Relaxed point defects in Mg2Ga2SeS4 (P-3m1)

Each is one defect in a periodic cell, named by the atoms that it adds and removes. Nearby atoms may have rearranged, and its site needn't be the most stable one. Unless it was free, the lattice is the bulk crystal's, which may come from another functional.

Nb in place of one Ga atom (Ga13Mg14NbS28Se7, charge +2), loosely relaxed in r2SCAN+rVV10:
63
Lattice="7.468 6.4674 0 -1.867 9.7012 0 0 0 15.3434" pbc="T T T"
Se 3.701 6.448 0.023
Se -0.003 6.504 0.028
Se 1.895 9.694 0.024
Mg -0.005 2.165 1.66
Mg 1.844 5.4 1.685
Mg 5.589 5.389 1.661
Mg 0.007 8.644 1.683
Mg 3.733 8.617 1.681
Mg 1.866 11.86 1.661
Mg 5.596 11.873 1.66
S -0.016 4.309 2.948
S 3.722 4.313 2.935
S 5.608 7.548 2.941
S -0.01 10.798 2.947
S 3.735 10.784 2.935
S 5.597 14.028 2.936
S 1.863 7.553 2.965
Ga 0.001 4.323 5.139
Ga 3.733 4.311 5.125
Ga 5.593 7.544 5.133
Ga 0.015 10.774 5.139
Ga 3.742 10.782 5.125
Ga 5.6 14.024 5.125
Ga 1.865 7.551 5.151
S -0.004 2.159 6.122
S 1.865 5.392 6.102
S 5.591 5.394 6.094
S -0.011 8.631 6.11
S 3.734 8.634 6.103
S 1.87 11.861 6.097
S 5.596 11.87 6.093
S 3.75 4.281 9.219
S 0.027 4.447 9.183
S 1.861 7.521 9.227
S 5.469 7.47 9.188
S 0.12 10.706 9.179
S 3.76 10.773 9.233
S 5.593 14.005 9.224
Nb -0.003 2.147 9.801
Ga 5.59 5.301 10.237
Ga 1.956 5.416 10.246
Ga 0.002 8.519 10.241
Ga 3.648 8.651 10.246
Ga 1.947 11.87 10.238
Ga 5.561 11.892 10.237
S -0.001 2.149 12.004
S 1.861 5.367 12.414
S 5.626 5.411 12.405
S -0.008 8.645 12.409
S 3.752 8.614 12.414
S 5.621 11.828 12.408
S 1.85 11.86 12.407
Mg 3.752 4.317 13.745
Mg 3.729 10.781 13.744
Mg 5.607 13.998 13.745
Mg 0.004 4.391 13.83
Mg 1.862 7.545 13.753
Mg 5.527 7.504 13.826
Mg 0.073 10.742 13.817
Se 0 0.029 15.286
Se 1.846 3.219 15.291
Se 5.622 9.689 15.296
Se 3.734 12.938 15.339

Nb in place of one Ga atom (Ga13Mg14NbS28Se7, atomic moments summing to 1.6 μB), relaxed in r2SCAN+rVV10:
63
Lattice="7.468 6.4674 0 -1.867 9.7012 0 0 0 15.3434" pbc="T T T"
Se 0.001 6.473 0.012
Se 3.731 6.469 0.01
Se 1.87 9.703 0.01
Se 3.734 12.937 0.01
Mg 0.002 2.156 1.618
Mg 1.866 5.392 1.627
Mg 5.6 5.39 1.621
Mg 0.005 8.625 1.628
Mg 3.735 8.619 1.628
Mg 1.871 11.857 1.624
Mg 5.603 11.858 1.623
S 0.002 4.306 2.94
S 3.735 4.312 2.933
S 1.869 7.544 2.945
S 5.607 7.546 2.94
S -0.001 10.781 2.939
S 3.738 10.776 2.932
S 5.603 14.014 2.931
Ga 0.002 4.309 5.127
Ga 3.749 4.305 5.117
Ga 1.867 7.546 5.128
Ga 5.604 7.541 5.126
Ga 0.017 10.773 5.126
Ga 3.742 10.781 5.116
Ga 5.605 14.006 5.115
S 0.004 2.152 6.107
S 1.875 5.385 6.081
S 5.607 5.387 6.091
S -0.009 8.623 6.095
S 3.733 8.63 6.089
S 1.873 11.857 6.097
S 5.598 11.857 6.095
S 0.018 4.463 9.208
S 5.455 7.453 9.198
S 0.12 10.696 9.205
S 3.715 4.263 9.261
S 1.855 7.539 9.258
S 3.789 10.778 9.273
S 5.574 14.047 9.262
Nb -0.02 2.156 10.045
Ga 1.886 5.406 10.23
Ga 5.548 5.362 10.225
Ga 0.001 8.595 10.226
Ga 3.7 8.612 10.225
Ga 1.904 11.816 10.223
Ga 5.618 11.904 10.226
S -0.005 2.164 12.353
S 1.87 5.393 12.42
S 5.595 5.398 12.415
S -0.008 8.63 12.416
S 3.733 8.634 12.415
S 1.862 11.857 12.413
S 5.606 11.862 12.417
Mg 0 4.335 13.748
Mg 3.739 4.314 13.721
Mg 5.581 7.544 13.745
Mg 1.865 7.553 13.719
Mg 0.013 10.774 13.743
Mg 3.73 10.79 13.719
Mg 5.595 14.014 13.72
Se 0 0.005 15.336
Se 1.865 3.233 15.338
Se 5.603 9.703 15.338

Nb in place of one Ga atom (Ga13Mg14NbS28Se7, charge -2), relaxed in r2SCAN+rVV10:
63
Lattice="7.468 6.4674 0 -1.867 9.7012 0 0 0 15.3434" pbc="T T T"
Se 0.016 0.042 0.008
Se 0.012 6.508 0.031
Se 3.749 6.512 0.046
Se 5.62 9.746 0.02
Se 1.878 9.755 0.023
Se 3.754 12.969 0.012
Se 1.891 3.252 0.056
Mg 0.009 2.192 1.617
Mg 1.879 5.429 1.629
Mg 5.614 5.431 1.604
Mg 0.019 8.667 1.608
Mg 3.744 8.66 1.61
Mg 1.886 11.894 1.622
Mg 5.618 11.891 1.614
S 3.743 10.809 2.943
S 5.612 14.056 2.934
S 0.013 4.347 2.975
S 3.752 4.347 2.961
S 1.878 7.584 2.974
S 5.613 7.585 2.961
S 0.009 10.816 2.961
Ga 3.746 4.349 5.149
Ga 0.003 10.807 5.149
Ga 3.725 10.821 5.129
Ga 5.597 14.056 5.117
Ga 0 4.351 5.17
Ga 1.877 7.58 5.165
Ga 5.607 7.589 5.151
S 0.01 2.18 6.134
S 1.88 5.421 6.119
S 5.616 5.434 6.108
S -0.015 8.651 6.111
S 3.739 8.673 6.115
S 1.86 11.887 6.117
S 5.573 11.913 6.086
S -0.203 4.487 8.881
S 3.828 4.204 9.301
S 5.562 7.449 9.305
S 1.884 7.504 9.254
S 0.043 10.695 9.276
S 3.811 10.691 9.295
S 5.613 14.05 9.283
Nb 0.114 2.426 9.995
Ga 1.941 11.714 10.135
Ga 5.591 5.349 10.213
Ga 0.121 8.539 10.161
Ga 3.673 8.458 10.198
Ga 5.609 11.878 10.154
Ga 1.84 4.162 10.684
S -0.054 2.188 12.377
S 5.6 5.397 12.434
S 0.006 8.674 12.395
S 3.736 8.67 12.424
S 1.87 11.895 12.384
S 5.655 11.879 12.382
S 1.903 5.477 12.474
Mg 0.061 4.342 13.708
Mg 3.727 4.357 13.719
Mg 1.868 7.639 13.695
Mg 5.59 7.567 13.673
Mg -0.01 10.834 13.657
Mg 3.757 10.834 13.656
Mg 5.627 14.043 13.657

Nb in place of one Ga atom (Ga13Mg14NbS28Se7, charge -1, atomic moments summing to 0.8 μB), relaxed in r2SCAN+rVV10:
63
Lattice="7.468 6.4674 0 -1.867 9.7012 0 0 0 15.3434" pbc="T T T"
Se 1.883 3.251 0.031
Se 0.011 6.521 0.023
Se 3.736 6.518 0.041
Se 5.616 9.745 0.002
Se 1.878 9.757 0.017
Se 3.743 12.974 0.012
Mg 0.006 2.193 1.616
Mg 1.875 5.433 1.631
Mg 5.61 5.433 1.61
Mg 0.018 8.67 1.619
Mg 3.742 8.664 1.623
Mg 1.883 11.899 1.627
Mg 5.612 11.897 1.611
S 0.009 4.348 2.948
S 3.748 4.351 2.949
S 5.614 7.585 2.949
S 0.009 10.821 2.946
S 3.746 10.815 2.937
S 5.61 14.057 2.927
S 1.877 7.585 2.968
Ga 0.012 4.347 5.136
Ga 3.748 4.336 5.134
Ga 5.611 7.578 5.136
Ga 0.018 10.798 5.131
Ga 3.747 10.805 5.122
Ga 5.608 14.05 5.11
Ga 1.877 7.58 5.158
S 0.016 2.184 6.107
S 1.879 5.416 6.102
S 5.611 5.423 6.095
S -0.01 8.653 6.106
S 3.75 8.661 6.106
S 1.877 11.881 6.098
S 5.598 11.903 6.076
S -0.233 4.461 8.973
S 1.883 7.508 9.235
S 0.08 10.687 9.244
S 3.854 4.194 9.293
S 5.55 7.439 9.281
S 3.813 10.69 9.271
S 5.622 14.033 9.292
Nb 0.122 2.405 10.027
Ga 1.969 11.712 10.139
Ga 5.606 5.355 10.234
Ga 0.126 8.511 10.186
Ga 3.66 8.477 10.199
Ga 5.569 11.888 10.207
Ga 1.942 4.133 10.715
S -0.073 2.215 12.355
S 5.596 5.411 12.44
S -0.007 8.681 12.398
S 3.733 8.677 12.412
S 1.848 11.907 12.368
S 5.623 11.889 12.411
S 1.885 5.472 12.459
Mg 0.048 4.377 13.747
Mg 3.721 4.373 13.74
Mg 1.867 7.644 13.704
Mg 5.563 7.571 13.71
Mg 0.001 10.825 13.694
Mg 3.734 10.835 13.685
Mg 5.613 14.053 13.689
Se 0.011 0.051 15.337

Nb in place of one Ga atom (Ga13Mg14NbS28Se7, charge +1, atomic moments summing to 0.8 μB), relaxed in r2SCAN+rVV10:
63
Lattice="7.468 6.4674 0 -1.867 9.7012 0 0 0 15.3434" pbc="T T T"
Se -0.001 6.487 0.018
Se 3.712 6.453 0.025
Se 1.887 9.693 0.024
Se 3.733 12.936 0.004
Mg 0.001 2.157 1.632
Mg 5.598 5.384 1.638
Mg 1.872 11.856 1.638
Mg 5.599 11.863 1.634
Mg 1.854 5.391 1.654
Mg 0.009 8.629 1.653
Mg 3.737 8.612 1.653
S -0.008 4.305 2.935
S 3.729 4.309 2.93
S 5.611 7.544 2.934
S -0.003 10.787 2.936
S 3.739 10.776 2.929
S 5.602 14.017 2.93
S 1.867 7.544 2.954
Ga 0.002 4.313 5.124
Ga 3.742 4.308 5.116
Ga 5.6 7.543 5.122
Ga 1.867 7.551 5.138
Ga 0.015 10.773 5.125
Ga 3.742 10.779 5.116
Ga 5.6 14.019 5.116
S 0 2.156 6.106
S 1.87 5.388 6.081
S 5.597 5.393 6.091
S -0.011 8.627 6.099
S 3.738 8.63 6.093
S 1.871 11.857 6.09
S 5.597 11.865 6.08
S 0.023 4.526 9.126
S 3.735 4.268 9.243
S 1.867 7.528 9.247
S 5.506 7.472 9.243
S 0.075 10.709 9.25
S 5.581 14.02 9.239
S 3.767 10.77 9.255
Nb -0.013 2.246 9.952
Ga 5.577 5.325 10.233
Ga 1.933 5.409 10.239
Ga -0.001 8.546 10.234
Ga 3.688 8.621 10.241
Ga 1.909 11.828 10.237
Ga 5.574 11.898 10.231
S -0.001 2.134 12.178
S 1.858 5.382 12.417
S 5.605 5.401 12.412
S -0.008 8.63 12.413
S 3.749 8.628 12.423
S 5.613 11.848 12.41
S 1.848 11.86 12.418
Mg 3.74 4.316 13.737
Mg 1.867 7.55 13.735
Mg 3.726 10.791 13.734
Mg 5.597 14.007 13.737
Mg -0.001 4.37 13.793
Mg 5.538 7.508 13.805
Mg 0.057 10.74 13.801
Se 0 0.016 15.31
Se 1.85 3.221 15.304
Se 5.616 9.692 15.304
